Relaxed point defects in TcPd2 (Immm)

Each is one defect in a periodic cell, named by the atoms that it adds and removes. Nearby atoms may have rearranged, and its site needn't be the most stable one. Unless it was free, the lattice is the bulk crystal's, which may come from another functional.

One Tc vacancy (Pd32Tc15, net moment 1.4 μB), relaxed in r2SCAN:
47
Lattice="-2.7094 3.9386 -8.1624 -2.7312 3.9386 8.1697 6.7952 5.908 4.0739" pbc="T T T"
Pd -2.714 3.945 -5.404
Tc -1.355 1.969 -4.081
Tc -1.394 5.893 -4.096
Pd -2.718 3.943 -2.721
Pd 0.011 3.941 -2.737
Pd -0.003 7.838 -2.725
Pd 2.73 7.905 -2.743
Pd -4.083 5.926 -1.331
Pd -1.366 5.869 -1.344
Pd 1.361 5.926 -1.334
Pd 1.364 9.829 -1.348
Tc -2.72 3.939 0.004
Tc 0.044 3.896 0.002
Tc 2.652 3.929 -0.012
Tc -2.595 7.884 0.003
Tc -0.152 7.868 0.006
Tc 2.807 7.89 -0.018
Pd 1.349 1.934 1.33
Pd -4.088 5.926 1.336
Pd 1.364 5.93 1.341
Pd 4.079 5.897 1.348
Pd 1.349 9.843 1.338
Pd -1.366 5.87 1.358
Pd -1.361 9.885 1.352
Pd 0.006 3.942 2.743
Pd 2.716 3.9 2.729
Pd -2.725 7.888 2.734
Pd -0.01 7.856 2.741
Pd 2.72 7.916 2.723
Pd 5.443 7.859 2.745
Pd 0.006 11.851 2.751
Tc -1.366 1.969 4.085
Tc -1.452 5.896 4.099
Tc 1.506 5.917 4.076
Tc 3.95 5.902 4.079
Tc -1.297 9.856 4.094
Tc 1.311 9.889 4.079
Pd -0.009 3.956 5.429
Pd -0.006 7.859 5.415
Pd 2.721 7.917 5.426
Pd 5.438 7.86 5.412
Pd -1.375 5.88 6.824
Pd 1.357 5.947 6.807
Pd 1.343 9.844 6.818
Pd 4.073 9.843 6.803
Tc 2.748 7.893 8.177
Pd 4.069 9.841 9.485

One Pd vacancy (Pd31Tc16, net moment 0.6 μB), relaxed in r2SCAN:
47
Lattice="-2.7094 3.9386 -8.1624 -2.7312 3.9386 8.1697 6.7952 5.908 4.0739" pbc="T T T"
Tc -3.855 5.838 -4.095
Tc -1.581 5.836 -4.131
Pd 0.006 3.934 -2.761
Pd 0.015 7.89 -2.756
Pd 2.743 7.929 -2.68
Pd -1.355 5.915 -1.366
Pd 1.357 5.915 -1.327
Pd 1.448 9.844 -1.293
Tc 5.211 7.951 -0.06
Tc -2.565 3.926 0.04
Tc -0.158 3.93 -0.015
Tc -2.584 7.884 0.024
Tc -0.155 7.878 -0.008
Tc 2.941 7.947 -0.02
Pd 1.342 1.932 1.344
Pd 1.362 5.911 1.315
Pd 1.356 9.853 1.337
Pd -1.378 5.922 1.385
Pd 4.076 5.906 1.363
Pd -4.103 5.958 1.356
Pd -1.376 9.844 1.39
Pd 4.072 9.844 1.398
Pd -0.009 3.942 2.704
Pd -0.035 7.874 2.717
Pd 5.433 7.862 2.71
Pd -0.006 11.833 2.719
Pd 2.699 3.936 2.755
Pd -2.846 7.882 2.776
Pd 2.693 7.873 2.764
Pd 2.714 11.815 2.771
Tc -1.225 5.898 4.106
Tc 1.203 5.905 4.061
Tc 4.203 5.91 4.105
Tc 6.688 5.909 4.076
Tc -1.217 9.862 4.118
Tc 1.182 9.853 4.064
Pd -2.72 3.939 5.382
Pd 2.73 7.865 5.412
Pd -0.011 3.945 5.459
Pd 5.458 7.82 5.484
Pd -0.01 7.87 5.459
Pd 1.375 5.908 6.797
Pd 1.353 9.849 6.778
Pd 4.063 9.844 6.823
Pd -1.371 5.911 6.854
Tc 0.148 7.883 8.183
Tc 2.553 7.883 8.156
